Relaxed structures from a DFT study of an O vacancy near the interface of amorphous HfO2 on amorphous InGaZnO4

They can include metastable forms and reference structures, such as a clean host or a free molecule. Learned potentials proposed many of the starting structures, and made any amorphous part.

A periodic cell (Ga40Hf80In40O319Zn40, charge +1, net moment 1 μB), relaxed in HSE06:
519
Lattice="11 11 0 -11 11 0 0 0 26.3517" pbc="T T T"
O -4.942 8.419 0.105
O 6.056 8.423 0.109
O -3.101 12.075 0.059
O 7.902 12.078 0.059
In -9.283 9.328 0.244
In 1.713 9.33 0.246
O 4.361 5.737 0.429
O 4.366 16.734 0.422
O -5.814 11.096 0.478
O 5.187 11.102 0.481
Ga 0.864 4.333 0.714
O -7.566 8.292 0.655
O 3.43 8.293 0.661
Ga 0.862 15.333 0.718
In -1.423 2.127 0.91
O -0.609 5.61 0.875
In -1.429 13.125 0.915
O -0.61 16.608 0.872
Zn -5.774 13.033 1.006
Zn 5.225 13.039 1.009
O 0.188 7.977 1.125
O 0.196 18.974 1.124
O -3.331 9.795 1.512
O 7.673 9.796 1.511
Zn -4.031 7.481 1.579
Zn 6.97 7.486 1.583
O -3.814 5.417 1.674
O -3.813 16.42 1.677
In -6.155 9.571 1.812
In 4.841 9.573 1.811
In -1.3 9.527 1.874
O -10.256 10.298 1.86
O 0.738 10.3 1.863
In -9.112 12.039 1.915
In 1.886 12.042 1.921
In -1.295 20.532 1.872
O 0.754 2.835 1.982
O 1.841 5.367 1.978
O 0.753 13.838 1.989
O 1.843 16.369 1.977
Zn -3.732 11.599 2.071
Zn 7.27 11.605 2.06
Ga -1.999 5.509 2.213
In 3.629 6.616 2.19
O -7.357 13.155 2.209
O 3.642 13.16 2.213
Ga -1.997 16.511 2.212
In 3.63 17.616 2.176
O -2.231 7.444 2.317
O -2.226 18.446 2.313
O -4.404 13.418 2.389
O 6.597 13.422 2.391
Ga 0.646 6.767 2.461
Ga 0.652 17.769 2.465
O -1.763 3.67 2.63
O -1.764 14.673 2.632
O -1.758 11.895 2.685
O 9.251 11.887 2.673
O -5.653 7.749 2.767
O 5.348 7.753 2.771
O -7.79 10.446 2.822
O 3.205 10.449 2.822
Zn 2.955 3.789 2.899
Zn 2.957 14.794 2.906
Zn -4.807 15.222 2.903
Zn 6.191 15.226 2.908
O 1.98 7.829 3.11
O 1.989 18.828 3.112
O -5.14 10.838 3.41
O 5.858 10.842 3.396
O 4.505 4.905 3.467
O 4.506 15.918 3.473
O -0.539 5.927 3.628
Ga -9.356 9.618 3.574
Ga 1.638 9.62 3.57
O -0.536 16.929 3.627
Zn -6.754 11.934 3.709
Zn 4.244 11.935 3.71
In 0.103 3.85 3.787
Zn -2.848 13.457 3.844
Zn 8.149 13.458 3.842
In 0.1 14.849 3.792
O -0.723 9.291 3.932
O -0.712 20.289 3.93
O -9.78 11.604 4.101
O 1.212 11.604 4.104
O -3.35 5.977 4.535
In -1.904 7.593 4.519
O -3.348 16.982 4.536
In -1.9 18.594 4.515
O 1.992 4.016 4.583
In -0.817 11.365 4.603
In 10.19 11.368 4.593
O 1.991 15.024 4.586
In -5.218 7.164 4.725
In 5.784 7.176 4.732
Ga 6.837 10.372 4.849
Ga -4.17 10.366 4.87
O 3.678 6.848 4.953
O -3.74 8.63 4.994
O 7.27 8.639 4.984
O 3.682 17.86 4.976
O -4.212 14.262 5.057
O 6.786 14.267 5.056
O -0.787 2.642 5.193
O 8.176 11.656 5.244
O -0.794 13.641 5.195
O -2.83 11.647 5.263
O -8.94 9.438 5.434
O 2.057 9.436 5.425
O -7.252 12.69 5.405
O 3.743 12.693 5.404
In 3.628 4.85 5.543
In 3.62 15.859 5.553
Ga -3.749 4.815 5.905
Ga -3.747 15.814 5.901
Ga 3.001 8.033 6.132
In -8.983 11.621 6.087
In 2.015 11.615 6.088
Zn -5.565 13.155 6.076
Zn 5.433 13.155 6.07
Ga -7.999 8.04 6.157
O -5.369 5.619 6.316
O 5.976 11.081 6.335
O -5.369 16.618 6.307
O -5.022 11.074 6.364
O -1.095 7.495 6.463
O -0.048 10.735 6.503
O -1.096 18.493 6.461
O -0.043 21.738 6.496
O 4.742 8.482 6.734
O -6.271 8.497 6.775
Zn 0.373 8.788 6.758
Zn 0.369 19.789 6.75
Ga -0.367 3.048 6.94
Ga -0.373 14.043 6.944
Ga -3.278 11.97 7.105
Ga 7.729 11.968 7.087
O 0.059 4.761 7.438
O -2.683 4.901 7.414
O 1.81 7.435 7.377
O 0.062 15.756 7.432
O -2.682 15.891 7.409
O 1.802 18.437 7.394
Ga 4.869 10.15 7.481
Ga -6.139 10.165 7.514
O 0.991 1.917 7.606
O 3.29 4.503 7.561
Ga -1.246 6.092 7.592
O 0.991 12.914 7.603
O 3.284 15.524 7.572
Ga -1.247 17.083 7.581
Zn -5.459 6.976 7.728
Zn 5.55 6.972 7.724
O -7.88 10.739 7.719
O 3.125 10.713 7.704
O -4.546 13.24 7.731
O 6.468 13.236 7.718
O -1.812 2.169 7.766
O -1.817 13.164 7.771
Zn 1.738 5.614 8.068
O -2.569 10.6 8.114
O 8.445 10.592 8.082
Zn 1.729 16.613 8.09
In -0.618 11.38 8.434
In 10.381 11.383 8.422
O -3.832 7.31 8.701
O 7.176 7.29 8.703
O 0.578 9.533 8.849
O 0.574 20.535 8.847
In -3.2 3.455 8.927
In -3.21 14.45 8.935
O -5.293 10.441 9.105
O 5.74 10.411 9.051
Zn 2.017 2.276 9.169
Ga 4.196 4.542 9.249
Zn 2.023 13.262 9.162
O 4.505 6.439 9.258
O -0.78 6.673 9.34
In -3.464 9.208 9.303
In 7.555 9.196 9.274
Ga -8.656 10.007 9.253
Ga 2.357 10.001 9.254
Ga 4.196 15.539 9.257
O 4.503 17.444 9.276
O -0.762 17.655 9.328
Zn -5.544 12.44 9.493
Zn 5.499 12.397 9.451
O -7.107 13.713 9.614
O 3.929 13.691 9.552
O -7.397 8.915 10.001
O 3.62 8.912 10.008
O -4.905 15.48 9.998
O 6.104 15.489 9.995
O 2.377 5.427 10.076
Ga -0.123 8.332 10.078
O 2.397 16.4 10.118
Ga -0.106 19.305 10.061
O -8.875 11.485 10.283
O 2.154 11.472 10.282
O -3.845 12.954 10.309
O 7.168 12.974 10.3
O -0.906 11.91 10.396
O 10.055 11.894 10.387
In -4.677 6.593 10.534
In 6.314 6.596 10.546
Ga 3.146 7.15 10.531
Ga 3.146 18.143 10.54
O -2.015 3.968 10.637
O -1.749 9.019 10.624
O -1.993 14.951 10.605
O -1.72 20.003 10.609
Ga -1.402 5.697 10.794
Ga -1.391 16.677 10.778
O 1.269 2.798 10.927
O 1.353 13.757 10.947
O 1.375 7.9 11.074
O -4.567 8.775 11.107
O 6.485 8.784 11.094
Ga 4.909 9.845 11.099
Ga -6.112 9.885 11.06
O 1.382 18.885 11.076
O 5.04 11.671 11.304
O -6.037 11.71 11.35
In -2.659 11.685 11.377
In 8.296 11.677 11.374
Zn -10.4 11.582 11.505
Ga 1.675 4.455 11.576
O -2.847 6.447 11.623
Zn 0.649 11.622 11.556
In 3.385 12.846 11.568
Ga 1.694 15.41 11.633
O -2.842 17.418 11.612
In -7.712 12.853 11.667
Zn -4.25 14.351 11.708
Zn 6.825 14.381 11.704
O -0.009 5.241 11.907
O -6.453 6.74 11.893
O 4.531 6.749 11.861
O -0.013 16.216 11.903
O 3.411 3.971 12.169
O 3.476 14.916 12.161
In -1.081 3.242 12.466
In -1.139 14.248 12.473
In -2.433 19.428 12.53
In -2.429 8.461 12.572
O 0.284 9.957 12.562
O 0.381 20.981 12.606
O -6.817 9.427 12.737
O 4.237 9.428 12.785
Ga 4.431 5.252 12.89
O -3.061 13.182 12.899
O 7.982 13.168 12.907
Ga 4.463 16.21 12.889
Ga 1.041 8.331 12.956
O -2.948 10.517 13.009
O 8.149 10.505 13.025
Ga 1.07 19.325 12.965
O -4.853 15.532 13.141
O -0.146 1.543 13.171
O -0.219 12.577 13.192
O 6.184 15.523 13.154
Zn -5.509 8.177 13.338
O 2.642 12.032 13.32
O -0.608 18.504 13.348
O -0.629 7.501 13.366
O 1.991 6.703 13.455
Zn 5.519 8.277 13.502
O 2.012 17.7 13.469
O 1.093 3.897 13.614
O 1.158 14.93 13.591
Zn -3.249 5.803 13.705
Zn -3.262 16.793 13.703
O -3.807 7.636 13.839
O 7.219 7.633 13.831
Zn 10.251 10.711 13.928
O -1.618 4.614 13.98
Zn -0.686 10.734 13.969
O -1.618 15.619 13.984
Hf 0.214 5.743 14.131
Zn 3.268 10.335 14.144
Hf 0.211 16.736 14.122
Zn -7.448 9.997 14.375
Hf 1.381 2.147 14.517
Hf 1.437 13.138 14.463
Hf -3.564 11.977 14.617
Hf 7.438 11.986 14.644
O 4.253 5.545 14.717
O 1.844 8.867 14.737
O 4.278 16.537 14.719
O 1.836 19.82 14.79
O -5.326 13.279 15.071
O 5.678 13.263 15.083
Hf 2.979 7.157 15.27
O 4.707 8.224 15.331
O -6.349 8.317 15.255
Hf 2.973 18.097 15.298
O -2.025 10.896 15.375
O 8.979 10.903 15.402
Hf 5.671 15.238 15.408
Hf -5.337 15.261 15.394
O -10.326 11.33 15.493
O 0.676 11.325 15.511
O -3.662 5.21 15.673
O -4.93 10.841 15.706
O 6.105 10.835 15.721
O -2.55 13.363 15.712
O 8.464 13.372 15.725
O -3.657 16.2 15.657
O 1.643 5.666 15.826
O -8.103 13.638 15.781
O 2.889 13.632 15.842
O 1.639 16.64 15.838
O 0.134 2.8 15.9
O -0.803 6.027 15.912
O 0.112 13.795 15.939
O -0.8 17.017 15.907
O -7.696 10.849 16.007
O 3.354 10.748 16.054
Hf -1.834 4.301 16.189
Hf -1.821 15.278 16.192
Hf -6.434 12.299 16.524
Hf 4.526 12.269 16.53
Hf -0.984 1.159 16.585
Hf -0.99 12.165 16.571
Hf -9.724 9.726 16.719
Hf 1.316 9.744 16.717
Hf -5.133 9.025 16.758
Hf 5.84 9.044 16.781
O -3.464 8.042 16.924
O 7.508 8.037 16.944
O 2.399 7.861 17.135
O -0.187 8.262 17.132
O -0.207 19.254 17.14
O 2.392 18.85 17.151
O -5.615 15.281 17.329
O 5.391 15.276 17.336
Hf 0.6 6.414 17.445
Hf 1.8 3.379 17.47
Hf 1.762 14.354 17.478
Hf 0.582 17.401 17.453
O -0.114 4.321 17.632
O -0.128 15.34 17.654
O -5.907 7.398 17.835
O -0.509 10.606 17.805
O 10.499 10.603 17.798
O 5.093 7.413 17.915
O -2.692 4.622 17.958
O -5.124 12.477 18.038
O 5.851 12.471 18.043
O -2.698 15.624 17.954
Hf -1.946 8.754 18.139
Hf -1.968 19.746 18.147
Hf -4.246 6.102 18.157
O -7.506 13.301 18.226
Hf -4.253 17.117 18.163
O -1.655 1.962 18.303
O -8.718 10.265 18.314
O -1.666 12.97 18.297
O 3.471 13.282 18.256
O 2.262 10.266 18.351
O 2.107 5.152 18.547
O -5.88 9.91 18.477
O 5.105 9.924 18.519
O -3.035 10.396 18.547
O 1.06 1.986 18.608
O 7.963 10.4 18.551
O 2.092 16.151 18.552
O 1.033 12.987 18.659
Hf -7.458 8.504 18.998
Hf 3.547 8.504 19.02
O -2.874 7.186 19.202
Hf -5.767 14.219 19.159
Hf 5.217 14.21 19.158
O -2.876 18.189 19.218
Hf -1.157 3.758 19.299
O -0.41 6.125 19.31
Hf -1.174 14.757 19.303
O -0.417 17.148 19.322
Hf -1.313 11.402 19.641
O -5.164 5.295 19.691
O 1.668 7.77 19.684
Hf -4.673 11.248 19.739
Hf 6.312 11.253 19.748
Hf 9.677 11.388 19.652
Hf -8.432 11.843 19.664
Hf 2.558 11.844 19.684
O -5.159 16.289 19.698
O 1.665 18.782 19.689
O -1.009 8.985 19.961
O -1.015 20.021 19.958
O -4.156 13.502 20.181
O 6.838 13.506 20.174
O -6.44 12.273 20.344
Hf 1.378 5.772 20.373
O 4.557 12.275 20.369
Hf 1.373 16.775 20.374
O -2.355 4.755 20.527
O -2.369 15.758 20.529
O -6.732 7.593 20.63
O -7.99 9.927 20.588
O 3 9.923 20.614
O -10.451 11.176 20.59
O 0.537 11.169 20.608
O -1.27 2.176 20.743
O 0.43 4.028 20.708
O 4.26 7.593 20.66
O -1.279 13.181 20.746
O 0.411 15.044 20.724
O -6.821 14.826 20.791
O 4.175 14.83 20.793
Hf -1.745 6.664 20.911
O -2.886 11.163 20.909
O 8.105 11.169 20.918
Hf -1.748 17.655 20.927
Hf 0.804 9.125 21.035
Hf 0.8 20.13 21.034
O -5.005 9.92 21.422
O 5.992 9.919 21.44
O -8.717 12.998 21.364
O 2.275 13.004 21.383
Hf 4.667 5.721 21.598
Hf 4.666 16.724 21.59
Hf -3.48 3.557 21.744
O 0.16 7.022 21.736
O 0.156 18.035 21.742
Hf -3.478 14.555 21.751
Hf 0.396 2.23 21.869
O -3.071 7.825 21.862
Hf 0.387 13.238 21.875
O -3.069 18.824 21.872
O 2.542 5.926 21.981
O 2.544 16.94 21.978
Hf -6.808 9.229 22.238
O -4.494 5.221 22.276
Hf 4.189 9.228 22.255
Hf -6.872 13.33 22.318
Hf 4.125 13.334 22.324
O -4.494 16.22 22.285
Hf -3.09 9.774 22.384
Hf 7.904 9.776 22.39
O 2.081 8.684 22.597
O -0.923 9.556 22.567
O 2.087 19.693 22.587
O -0.92 20.566 22.563
O -2.057 5.623 22.845
O -6.951 11.226 22.833
O 4.043 11.229 22.845
O -4.839 13.432 22.889
O 6.161 13.436 22.888
O -2.059 16.617 22.851
O -5.915 7.392 23.072
O 5.089 7.391 23.088
O -2.28 2.886 23.229
O 4.144 4.284 23.21
O -2.278 13.884 23.235
O 4.142 15.289 23.209
O 0.611 0.816 23.447
Hf 1.535 6.961 23.445
Hf 1.535 17.973 23.445
O 0.405 3.388 23.518
O 0.604 11.819 23.453
O 0.404 14.391 23.527
Hf -3.752 6.731 23.556
Hf -3.757 17.732 23.566
O -2.488 11.114 24.01
O 8.513 11.115 24.012
O -3.757 8.773 24.101
O 7.247 8.774 24.108
Hf -1.311 4.416 24.329
O -7.748 13.107 24.287
O 3.254 13.114 24.298
Hf -1.309 15.415 24.336
Hf -0.6 10.414 24.371
Hf 10.402 10.416 24.369
O -7.027 9.272 24.488
O 3.97 9.274 24.498
O 0.094 6.022 24.58
O -4.878 11.322 24.586
O 6.123 11.323 24.588
Hf -3.671 12.991 24.57
Hf 7.328 12.994 24.567
O 0.094 17.026 24.577
O 2.957 6.349 24.691
O 2.956 17.353 24.69
O -5.111 5.863 24.881
O 0.622 8.632 24.892
Hf -6.874 11.24 24.866
Hf 4.127 11.244 24.874
O -5.114 16.858 24.891
O 0.626 19.633 24.888
Hf 1.2 2.062 24.996
Hf 1.198 13.06 25.003
Hf 3.987 4.368 25.174
O -2.501 6.372 25.237
Hf 3.982 15.365 25.172
O -2.502 17.373 25.242
Hf -6.418 7.435 25.307
Hf 4.578 7.435 25.318
O -2.788 3.632 25.549
O -2.789 14.63 25.554
Hf -0.839 7.276 25.85
Hf -3.716 10.03 25.781
Hf 7.287 10.032 25.784
O -5.459 14.094 25.753
O 5.541 14.097 25.754
O -0.194 0.797 25.915
O -0.278 3.332 25.928
O -1.695 9.244 25.878
O -0.197 11.793 25.921
O -0.28 14.327 25.934
Hf -0.838 18.277 25.851
O -1.689 20.247 25.879
O 2.244 3.695 25.995
O 2.24 14.698 25.997
O -8.616 11.378 26.119
O 2.381 11.381 26.124
Zn -4.178 4.808 26.232
Zn -4.175 15.807 26.237
